Relaxed structures from a DFT study of these cases:
- interstitial H in TiAl3 (I4/mmm)
- a neutral Al vacancy in TiAl3 (I4/mmm); the lowest of the inequivalent Al sites
- H trapped at a vacancy of Al in TiAl3 (I4/mmm); the lowest of the inequivalent Al sites
- a neutral Ti vacancy in TiAl3 (I4/mmm)
- H trapped at a vacancy of Ti in TiAl3 (I4/mmm); H next to 1 Ti and 3 Al
- H migration by the interstitial mechanism in TiAl3 (I4/mmm)

They can include metastable forms, forms that only their symmetry keeps from distorting, and reference structures, such as a clean host or a free molecule. Many lattices were held, and may come from another functional. Learned potentials proposed many of the starting structures, and made any amorphous part.

A supercell (81 Al, 1 H and 27 Ti atoms), relaxed in r2SCAN:
109
Lattice="-11.4657 0 0 0 11.4657 0 5.7329 -5.7329 -12.8346" pbc="T T T"
Al -3.813 -3.822 -12.816
Al -0.01 -3.822 -12.815
Al 3.821 -3.821 -12.772
Ti -1.911 -1.907 -12.833
Al -3.822 0 -12.832
Al -0.001 0.001 -12.832
Al 3.821 0.009 -12.815
Ti -5.73 1.911 -12.832
Ti -1.911 1.911 -12.832
Ti 1.907 1.911 -12.833
Al -3.822 3.822 -12.832
Al -0.001 3.822 -12.832
Al 3.821 3.813 -12.815
Ti -1.911 5.73 -12.832
Al -5.731 -3.821 -10.69
Al -1.911 -3.821 -10.692
Al 1.908 -3.822 -10.69
Al -3.823 -1.908 -10.695
Al 0 -1.909 -10.695
Al 3.822 -1.908 -10.69
Al -5.731 0 -10.695
Al -1.912 0 -10.694
Al 1.908 -0.001 -10.695
Al -3.822 1.911 -10.694
Al 0 1.911 -10.694
Al 3.821 1.911 -10.692
Al -5.731 3.823 -10.695
Al -1.911 3.822 -10.694
Al 1.908 3.823 -10.695
Al -3.823 5.731 -10.695
Al 0 5.731 -10.695
Al 3.821 5.731 -10.69
Ti -3.822 -3.821 -8.556
Ti 0 -3.821 -8.556
Ti 3.821 -3.822 -8.555
Al -5.733 -1.91 -8.553
Al -1.911 -1.911 -8.557
Al 1.91 -1.91 -8.553
Ti -3.823 0 -8.558
Ti 0 0 -8.558
Ti 3.821 0 -8.556
Al -5.734 1.911 -8.558
Al -1.911 1.911 -8.556
Al 1.911 1.911 -8.557
Ti -3.823 3.823 -8.557
Ti 0 3.823 -8.558
Ti 3.821 3.822 -8.556
Al -5.733 5.733 -8.553
Al -1.911 5.734 -8.558
Al 1.91 5.733 -8.553
Al -7.644 -1.91 -6.416
Al -3.822 -1.91 -6.418
Al -0.001 -1.911 -6.417
Al -5.733 0.001 -6.418
Al -1.911 -0.004 -6.421
Al 1.911 0.001 -6.417
Al -7.644 1.911 -6.415
Al -3.827 1.912 -6.422
Al 0.004 1.911 -6.421
Al -5.734 3.822 -6.418
Al -1.912 3.827 -6.421
Al 1.91 3.822 -6.417
Al -7.645 5.733 -6.416
Al -3.822 5.733 -6.418
Al -0.001 5.733 -6.418
Al -5.733 7.644 -6.416
Al -1.911 7.644 -6.415
Al 1.91 7.644 -6.416
Ti -5.734 -1.912 -4.278
Ti -1.912 -1.905 -4.275
Ti 1.911 -1.911 -4.278
Al -7.644 0.001 -4.281
Al -3.827 -0.004 -4.284
Al 0.003 -0.003 -4.284
Ti -5.728 1.912 -4.275
Ti -1.912 1.912 -4.274
Ti 1.906 1.912 -4.275
Al -7.644 3.822 -4.281
Al -3.827 3.827 -4.285
Al 0.003 3.827 -4.284
Ti -5.734 5.734 -4.278
Ti -1.912 5.729 -4.275
Ti 1.911 5.734 -4.278
Al -7.644 7.644 -4.279
Al -3.822 7.644 -4.281
Al -0.001 7.644 -4.281
H -1.912 1.912 -2.486
Al -1.912 -0.058 -2.121
Al -9.545 -0.01 -2.14
Al -5.743 -0.011 -2.14
Al -7.644 1.911 -2.136
Al -3.881 1.911 -2.121
Al 0.057 1.912 -2.122
Al -9.546 3.833 -2.14
Al -5.743 3.833 -2.14
Al -1.912 3.881 -2.122
Al -7.644 5.737 -2.138
Al -3.833 5.743 -2.14
Al 0.01 5.743 -2.14
Al -9.552 7.644 -2.138
Al -5.737 7.644 -2.138
Al -1.911 7.644 -2.136
Al -3.834 9.546 -2.14
Al 0.01 9.545 -2.14
Al -7.644 9.552 -2.138
Ti -3.819 0.004 -0.008
Ti -0.005 0.005 -0.008
Ti -3.819 3.819 -0.008
Ti -0.004 3.818 -0.008

A supercell (81 Al, 1 H and 27 Ti atoms), relaxed in r2SCAN:
109
Lattice="-11.4657 0 0 0 11.4657 0 5.7329 -5.7329 -12.8346" pbc="T T T"
Al 3.822 -3.745 -12.775
Al 3.822 -0.001 -12.832
Al 3.822 3.755 -12.784
Al -5.734 -3.82 -10.684
Al -1.911 -3.826 -10.699
Al 1.912 -3.82 -10.685
Al -3.82 -1.913 -10.696
Al -0.002 -1.913 -10.696
Al 3.822 -1.897 -10.679
Al -5.726 0 -10.694
Al -1.911 0 -10.697
Al 1.904 0 -10.694
Al -3.821 1.913 -10.697
Al -0.001 1.913 -10.697
Al 3.822 1.899 -10.682
Al -5.734 3.821 -10.686
Al -1.911 3.826 -10.699
Al 1.912 3.821 -10.686
Al -3.825 5.733 -10.694
Al 0.003 5.733 -10.694
Al 3.822 5.732 -10.636
Ti -3.822 -3.823 -8.557
Ti 0 -3.823 -8.557
Al -5.731 -1.909 -8.55
Al -1.911 -1.913 -8.561
Al 1.909 -1.91 -8.55
Ti -3.82 0 -8.559
Ti -0.002 0 -8.559
Ti 3.822 0 -8.554
Al -5.731 1.91 -8.551
Al -1.911 1.913 -8.561
Al 1.909 1.91 -8.551
Ti -3.823 3.822 -8.557
Ti 0.001 3.822 -8.557
Al -1.911 5.733 -8.555
Ti -7.644 -3.818 -8.547
Ti -7.644 3.818 -8.547
Al -5.731 5.733 -8.538
Al 1.91 5.732 -8.537
Al -7.644 -1.912 -6.413
Al -3.822 -1.915 -6.422
Al 0 -1.915 -6.422
Al -5.735 0 -6.419
Al -1.911 0 -6.429
Al 1.913 0 -6.419
Al -7.644 1.911 -6.414
Al -3.822 1.914 -6.422
Al 0 1.914 -6.422
Al -5.733 3.821 -6.414
Al -1.911 3.823 -6.419
Al 1.911 3.821 -6.413
Al -7.644 5.732 -6.41
Al -3.821 5.732 -6.416
Al -0.001 5.732 -6.416
Al -5.733 7.644 -6.413
Al -1.911 7.642 -6.419
Al 1.911 7.644 -6.413
Al -7.644 -0.001 -4.278
Al -3.832 -0.001 -4.317
Al 0.01 -0.001 -4.317
Ti -5.732 1.911 -4.277
Ti -1.911 1.915 -4.287
Ti 1.91 1.911 -4.277
Al -7.644 3.821 -4.275
Al -3.823 3.823 -4.279
Al 0.001 3.823 -4.279
Ti -9.555 5.732 -4.275
Ti -5.733 5.733 -4.275
Ti -1.911 5.732 -4.278
Al -7.644 7.645 -4.274
Al -3.823 7.642 -4.279
Al 0.001 7.642 -4.279
Ti -1.911 9.549 -4.288
Ti -5.732 9.554 -4.276
Ti 1.91 9.554 -4.276
Al -1.911 -0.002 -2.278
Al -9.558 0 -2.142
Al -5.729 0 -2.142
Al -7.644 1.906 -2.137
Al -3.82 1.913 -2.147
Al -0.002 1.912 -2.147
Al -9.554 3.82 -2.138
Al -5.734 3.82 -2.138
Al -1.911 3.826 -2.139
Al -7.644 5.733 -2.137
Al -3.825 5.732 -2.14
Al 0.003 5.732 -2.14
Al -9.555 7.646 -2.137
Al -5.733 7.646 -2.138
Al -1.911 7.639 -2.14
Al -7.644 9.559 -2.137
Al -3.817 9.554 -2.145
Al -0.004 9.554 -2.145
H -1.911 0.053 -0.407
Ti -7.644 0 -0.002
Ti -3.785 0.002 0.001
Ti -0.035 0.003 0.001
Al -9.559 1.906 0
Al -5.729 1.906 0
Ti -11.459 3.826 0.001
Ti -7.644 3.818 0
Ti -3.828 3.825 0.001
Al -9.55 5.733 -0.001
Al -5.737 5.733 -0.001
Ti -11.462 7.638 0.001
Ti -7.643 7.649 0
Ti -3.826 7.639 0.001
Al -9.56 9.559 0
Al -5.726 9.56 0

A supercell (81 Al, 1 H and 27 Ti atoms), relaxed in r2SCAN:
109
Lattice="-11.4657 0 0 0 11.4657 0 5.7329 -5.7329 -12.8346" pbc="T T T"
Al -3.811 -3.822 -12.795
Al 3.811 -3.823 -12.795
Ti -5.733 -1.905 -12.823
Ti -5.733 5.728 -12.828
Al -5.733 -3.824 -10.684
Al -1.909 -3.824 -10.694
Al 1.909 -3.824 -10.693
Al -3.822 -1.909 -10.691
Al 0 -1.913 -10.7
Al 3.822 -1.909 -10.691
Al -5.733 0 -10.694
Al -1.911 -0.003 -10.7
Al 1.91 -0.002 -10.7
Al -3.823 1.909 -10.697
Al 0 1.909 -10.702
Al 3.822 1.909 -10.697
Al -5.733 3.819 -10.694
Al -1.911 3.82 -10.699
Al 1.911 3.82 -10.699
Al -3.822 5.727 -10.691
Al 0 5.73 -10.698
Al 3.821 5.727 -10.691
Al -5.733 -1.911 -8.552
Al -1.914 -1.915 -8.564
Al 1.913 -1.915 -8.565
Ti -3.821 -0.001 -8.555
Ti 0 -0.006 -8.567
Ti 3.821 0 -8.555
Al -5.733 1.908 -8.558
Al -1.912 1.909 -8.574
Al 1.912 1.91 -8.574
Ti -3.821 3.819 -8.556
Ti -0.001 3.822 -8.564
Ti 3.822 3.819 -8.556
Al -5.733 5.728 -8.552
Al -1.913 5.731 -8.561
Al 1.913 5.731 -8.561
Ti -7.642 7.641 -8.554
Ti -3.824 7.641 -8.554
Ti 0 7.64 -8.559
Al 0 1.915 -6.472
Al -7.642 -1.912 -6.417
Al -3.824 -1.912 -6.417
Al 0 -1.934 -6.441
Al -5.733 0.002 -6.414
Al -1.91 -0.005 -6.431
Al 1.91 -0.005 -6.43
Al -7.648 1.908 -6.418
Al -3.817 1.908 -6.418
Al -5.733 3.813 -6.413
Al -1.911 3.821 -6.425
Al 1.911 3.821 -6.425
Al -7.642 5.727 -6.416
Al -3.824 5.728 -6.416
Al 0 5.74 -6.428
Al -5.733 7.641 -6.416
Al -1.919 7.639 -6.42
Al 1.919 7.639 -6.42
Al -0.001 -0.101 -4.363
Ti -5.732 -1.908 -4.278
Al -7.649 0.003 -4.278
Al -3.816 0.003 -4.278
Ti -5.732 1.907 -4.276
Ti -1.868 1.904 -4.276
Ti 1.866 1.903 -4.277
Al -7.651 3.812 -4.277
Al -3.815 3.813 -4.278
Al 0 3.882 -4.32
Ti -9.549 5.737 -4.279
Ti -5.734 5.725 -4.278
Ti -1.916 5.737 -4.279
Al -7.638 7.642 -4.277
Al -3.829 7.641 -4.277
Al 0 7.642 -4.28
Ti -9.546 9.547 -4.28
Ti -1.92 9.546 -4.28
H -0.001 1.699 -3.85
Al -9.556 -0.004 -2.13
Al -5.733 0.002 -2.141
Al -1.91 -0.004 -2.13
Al -7.649 1.909 -2.136
Al -3.817 1.909 -2.136
Al -9.56 3.821 -2.134
Al -5.733 3.815 -2.142
Al -1.906 3.822 -2.135
Al -7.644 5.729 -2.141
Al -3.822 5.729 -2.141
Al 0 5.737 -2.138
Al -9.552 7.643 -2.138
Al -5.733 7.641 -2.141
Al -1.914 7.643 -2.138
Al -7.642 9.554 -2.139
Al -3.824 9.554 -2.139
Al 0 9.55 -2.14
Al 0 1.92 -1.998
Al -5.733 1.909 0
Ti -7.644 3.821 -0.002
Ti -3.821 3.821 -0.002
Al -9.553 5.733 0.001
Al -5.733 5.73 -0.005
Al -1.912 5.733 0.001
Ti -7.643 7.642 -0.003
Ti -3.823 7.642 -0.003
Ti 0 7.643 -0.001
Al -9.554 9.552 0
Al -5.733 9.554 -0.003
Al -1.912 9.552 0
Ti -7.644 11.464 -0.001
Ti -3.822 11.463 -0.001

A supercell (80 Al, 1 H and 27 Ti atoms), relaxed in r2SCAN:
108
Lattice="-11.4657 0 0 0 11.4657 0 5.7329 -5.7329 -12.8346" pbc="T T T"
Ti 5.721 -5.635 -12.83
Ti 5.721 -2.006 -12.829
H 4.985 -3.822 -12.581
Al -5.761 -3.822 -10.681
Al -1.901 -3.822 -10.694
Al 1.922 -3.823 -10.717
Al -3.826 -1.93 -10.701
Al 0.003 -1.908 -10.697
Al 3.81 -1.907 -10.693
Al -5.732 -0.011 -10.697
Al -1.918 -0.004 -10.698
Al 1.911 0.009 -10.697
Al -3.83 1.911 -10.701
Al -0.006 1.91 -10.697
Al 3.832 1.911 -10.698
Al -5.732 3.833 -10.697
Al -1.918 3.825 -10.698
Al 1.911 3.811 -10.698
Al 0.003 5.728 -10.697
Al 3.81 5.728 -10.692
Al -3.827 5.752 -10.701
Ti 0.004 -3.822 -8.559
Ti 3.818 -3.822 -8.568
Al -5.735 -1.914 -8.557
Al -1.908 -1.911 -8.558
Al 1.91 -1.91 -8.566
Ti -3.822 -0.003 -8.558
Ti -0.002 0.003 -8.557
Ti 3.823 0 -8.557
Al -5.731 1.91 -8.559
Al -1.915 1.911 -8.554
Al 1.911 1.911 -8.562
Ti -3.822 3.825 -8.558
Ti -0.003 3.818 -8.557
Ti 3.822 3.821 -8.557
Al -5.735 5.734 -8.558
Al -1.908 5.732 -8.557
Al 1.91 5.731 -8.566
Ti -3.816 7.643 -8.549
Al -7.644 -1.91 -6.42
Al -3.822 -1.912 -6.417
Al 0.002 -1.91 -6.416
Al -5.731 -0.002 -6.419
Al -1.911 -0.001 -6.415
Al 1.911 0 -6.419
Al -7.643 1.911 -6.42
Al -3.822 1.91 -6.416
Al 0.001 1.91 -6.417
Al -5.73 3.823 -6.419
Al -1.912 3.822 -6.415
Al 1.91 3.821 -6.418
Al -7.644 5.731 -6.42
Al -3.821 5.733 -6.416
Al 0.002 5.731 -6.416
Al -5.731 7.643 -6.417
Al -1.909 7.643 -6.415
Al 1.911 7.643 -6.421
Ti -1.91 -1.909 -4.277
Ti 1.911 -1.91 -4.279
Al -7.641 -0.003 -4.28
Al -3.822 0 -4.266
Al -0.002 0.003 -4.274
Ti -9.549 1.911 -4.285
Ti -5.73 1.911 -4.278
Ti -1.916 1.911 -4.274
Al -7.641 3.823 -4.28
Al -3.822 3.821 -4.266
Al -0.002 3.818 -4.274
Ti -5.733 5.736 -4.278
Ti -1.91 5.731 -4.277
Ti 1.911 5.731 -4.279
Al -7.646 7.643 -4.283
Al -3.819 7.643 -4.271
Al 0.001 7.643 -4.277
Ti -5.733 9.551 -4.278
Al -0.009 1.911 -2.153
Al -9.554 0.01 -2.14
Al -5.731 -0.006 -2.139
Al -1.916 0.01 -2.134
Al -7.632 1.91 -2.144
Al -3.815 1.911 -2.121
Al -9.553 3.812 -2.14
Al -5.731 3.826 -2.139
Al -1.916 3.811 -2.133
Al -7.649 5.732 -2.138
Al -3.817 5.738 -2.137
Al -0.001 5.722 -2.138
Al -9.564 7.644 -2.134
Al -5.734 7.643 -2.139
Al -1.902 7.644 -2.137
Al -3.818 9.548 -2.136
Al -7.649 9.554 -2.139
Al -0.002 9.566 -2.139
Ti -7.624 -0.001 -0.001
Al -9.499 1.912 -0.013
Al -5.694 1.91 -0.001
Ti -7.623 3.823 -0.001
Ti -3.829 3.837 0
Al -9.568 5.716 0.001
Al -5.738 5.749 -0.001
Al -1.894 5.689 -0.001
Ti -7.66 7.643 -0.001
Ti -3.798 7.643 0
Ti -0.009 7.643 0
Al -5.738 9.538 -0.001
Al -9.569 9.572 0.001
Al -1.894 9.598 -0.001
Ti -3.829 11.451 0

A supercell (81 Al, 1 H and 26 Ti atoms), relaxed in r2SCAN:
108
Lattice="-11.4657 0 0 0 11.4657 0 5.7329 -5.7329 -12.8346" pbc="T T T"
Al 3.885 -3.812 -12.78
Al 3.889 3.821 -12.783
Al -5.736 -3.778 -10.671
Al -1.906 -3.817 -10.707
Al 1.908 -3.809 -10.695
Al -3.812 -1.912 -10.707
Al -0.003 -1.911 -10.698
Al 3.812 -1.893 -10.69
Al -5.726 0.001 -10.694
Al -1.912 0.001 -10.699
Al 1.901 0.001 -10.695
Al -3.812 1.913 -10.707
Al -0.003 1.913 -10.698
Al 3.811 1.896 -10.691
Al -5.736 3.779 -10.672
Al -1.905 3.819 -10.708
Al 1.909 3.811 -10.695
Al -3.78 5.733 -10.676
Al 0.005 5.734 -10.692
Al 3.775 5.732 -10.633
Ti -3.825 -3.825 -8.569
Ti 0 -3.819 -8.552
Ti 3.825 -3.821 -8.562
Al -5.731 -1.904 -8.561
Al -1.912 -1.913 -8.559
Ti -3.817 0.002 -8.555
Al -5.732 1.905 -8.561
Al -1.911 1.913 -8.56
Ti -3.825 3.826 -8.57
Ti -0.001 3.82 -8.551
Ti 3.824 3.822 -8.561
Al -5.732 5.733 -8.577
Al -1.905 5.734 -8.563
Al 1.908 -1.909 -8.547
Ti -0.003 0.001 -8.549
Ti 3.817 0.001 -8.55
Al 1.908 1.91 -8.548
Al 1.905 5.733 -8.548
Al -7.641 -1.908 -6.415
Al -3.826 -1.91 -6.422
Al -0.002 -1.91 -6.416
Al -5.737 0.001 -6.422
Al -1.91 0.001 -6.424
Al 1.909 0.001 -6.415
Al -7.642 1.91 -6.415
Al -3.827 1.911 -6.422
Al -0.001 1.912 -6.416
Al -5.735 3.825 -6.418
Al -1.907 3.827 -6.419
Al 1.906 3.826 -6.414
Al -7.644 5.733 -6.415
Al -3.823 5.733 -6.42
Al -0.001 5.733 -6.415
Al -5.735 7.642 -6.418
Al -1.908 7.64 -6.419
Al 1.906 7.64 -6.414
Al -7.64 0.001 -4.27
Al -3.842 0 -4.313
Al 0.008 0.001 -4.265
Ti -9.558 1.909 -4.267
Ti -5.735 1.916 -4.284
Ti -1.909 1.91 -4.267
Al -7.646 3.822 -4.277
Al -3.824 3.824 -4.284
Al 0 3.828 -4.27
Ti -5.734 5.733 -4.285
Ti -1.915 5.733 -4.283
Ti 1.912 5.734 -4.281
Al -7.645 7.645 -4.276
Al -3.824 7.643 -4.284
Al -0.001 7.639 -4.27
Ti -9.559 9.558 -4.266
Ti -5.736 9.551 -4.284
Ti -1.91 9.557 -4.268
Al -1.98 0 -2.264
Al -9.519 0.001 -2.16
Al -0.003 1.957 -2.16
Al -0.004 9.511 -2.159
Al -5.728 0.001 -2.147
Al -7.642 1.915 -2.129
Al -3.834 1.931 -2.145
Al -9.546 3.821 -2.13
Al -5.739 3.825 -2.138
Al -1.922 3.83 -2.131
Al -7.648 5.734 -2.136
Al -3.828 5.734 -2.14
Al 0.002 5.733 -2.141
Al -9.547 7.645 -2.129
Al -5.738 7.643 -2.137
Al -1.922 7.637 -2.132
Al -3.833 9.536 -2.144
Al -7.64 9.552 -2.129
H -1.931 0.018 -0.393
Ti -7.643 0.001 -0.001
Ti -3.76 0.003 -0.009
Al -9.654 1.805 -0.002
Al -5.726 1.901 -0.001
Ti -11.461 3.823 0
Ti -7.659 3.803 0
Ti -3.82 3.817 0.001
Al -9.555 5.733 -0.001
Al -5.74 5.734 -0.001
Al -1.91 5.734 0.001
Ti -11.462 7.644 0
Ti -7.658 7.665 0
Ti -3.819 7.65 0.001
Al -5.724 9.568 -0.001
Al -9.651 9.658 -0.002

A supercell (81 Al, 1 H and 26 Ti atoms), relaxed in r2SCAN:
108
Lattice="-11.4657 0 0 0 11.4657 0 5.7329 -5.7329 -12.8346" pbc="T T T"
H -5.743 5.726 -11.192
Al -5.732 -3.78 -10.678
Al -1.907 -3.809 -10.711
Al 1.907 -3.811 -10.71
Al -3.809 -1.906 -10.711
Al 0.001 -1.909 -10.698
Al 3.81 -1.906 -10.71
Al -5.733 0 -10.698
Al -1.908 0 -10.697
Al 1.909 0 -10.697
Al -3.81 1.906 -10.71
Al 0 1.909 -10.697
Al 3.81 1.908 -10.71
Al -5.732 3.779 -10.678
Al -1.907 3.811 -10.71
Al 1.906 3.81 -10.71
Al -3.784 5.734 -10.679
Al 0 5.733 -10.698
Al 3.784 5.732 -10.677
Ti -3.829 -3.829 -8.576
Ti 0.001 -3.817 -8.553
Ti 3.83 -3.829 -8.576
Al -5.732 -1.901 -8.559
Al -1.911 -1.911 -8.556
Al 1.912 -1.912 -8.557
Ti -3.817 0.001 -8.553
Ti 3.817 0 -8.553
Al -5.733 1.901 -8.557
Al -1.911 1.911 -8.557
Al 1.911 1.911 -8.556
Ti -3.828 3.828 -8.577
Ti -0.001 3.817 -8.553
Ti 3.828 3.828 -8.575
Al -1.9 5.734 -8.557
Al 1.901 5.733 -8.557
Ti 0 0 -8.549
Al -5.731 5.729 -8.516
Al -7.642 -1.907 -6.419
Al -3.823 -1.907 -6.42
Al 0 -1.908 -6.417
Al -5.732 0 -6.419
Al -1.908 0 -6.417
Al 1.909 0 -6.417
Al -7.642 1.908 -6.419
Al -3.823 1.908 -6.419
Al 0 1.908 -6.417
Al -5.732 3.82 -6.418
Al -1.907 3.823 -6.42
Al 1.907 3.822 -6.42
Al -7.645 5.732 -6.417
Al -3.82 5.733 -6.418
Al 0 5.733 -6.419
Al -5.732 7.645 -6.418
Al -1.907 7.643 -6.42
Al 1.908 7.643 -6.42
Ti -9.558 -1.907 -4.268
Ti -5.733 -1.915 -4.287
Al -7.638 0 -4.272
Al -3.827 0 -4.272
Ti -9.557 1.908 -4.269
Ti -5.732 1.916 -4.287
Ti -1.907 1.908 -4.268
Al -7.645 3.82 -4.28
Al -3.82 3.821 -4.28
Al 0.001 3.827 -4.272
Ti -5.732 5.733 -4.285
Ti -1.914 5.732 -4.287
Ti 1.915 5.733 -4.287
Al -7.645 7.645 -4.28
Al -3.82 7.645 -4.281
Al 0 7.638 -4.273
Ti -1.908 9.558 -4.269
Al 0.001 0 -4.244
Al -9.515 0.001 -2.159
Al -1.95 0 -2.159
Al 0.001 1.95 -2.159
Al 0 9.515 -2.16
Al -5.732 0 -2.143
Al -7.639 1.919 -2.133
Al -3.827 1.918 -2.133
Al -9.546 3.825 -2.133
Al -5.733 3.824 -2.139
Al -1.918 3.827 -2.133
Al -7.642 5.732 -2.139
Al -3.823 5.733 -2.139
Al 0 5.733 -2.143
Al -9.547 7.639 -2.134
Al -5.732 7.642 -2.139
Al -1.918 7.64 -2.134
Al -7.638 9.547 -2.134
Al -3.825 9.547 -2.133
Ti -7.645 0 -0.002
Ti -3.821 -0.001 -0.002
Al -9.636 1.83 -0.016
Al -1.83 1.831 -0.015
Al -5.733 1.908 -0.005
Ti -7.651 3.814 -0.002
Ti -3.812 3.813 -0.002
Ti 0 3.822 -0.001
Al -9.557 5.733 -0.005
Al -5.732 5.733 0.001
Al -1.908 5.733 -0.004
Ti 0 7.643 -0.002
Ti -7.652 7.652 -0.002
Ti -3.813 7.652 -0.002
Al -9.635 9.634 -0.018
Al -5.732 9.558 -0.006
Al -1.826 9.636 -0.017
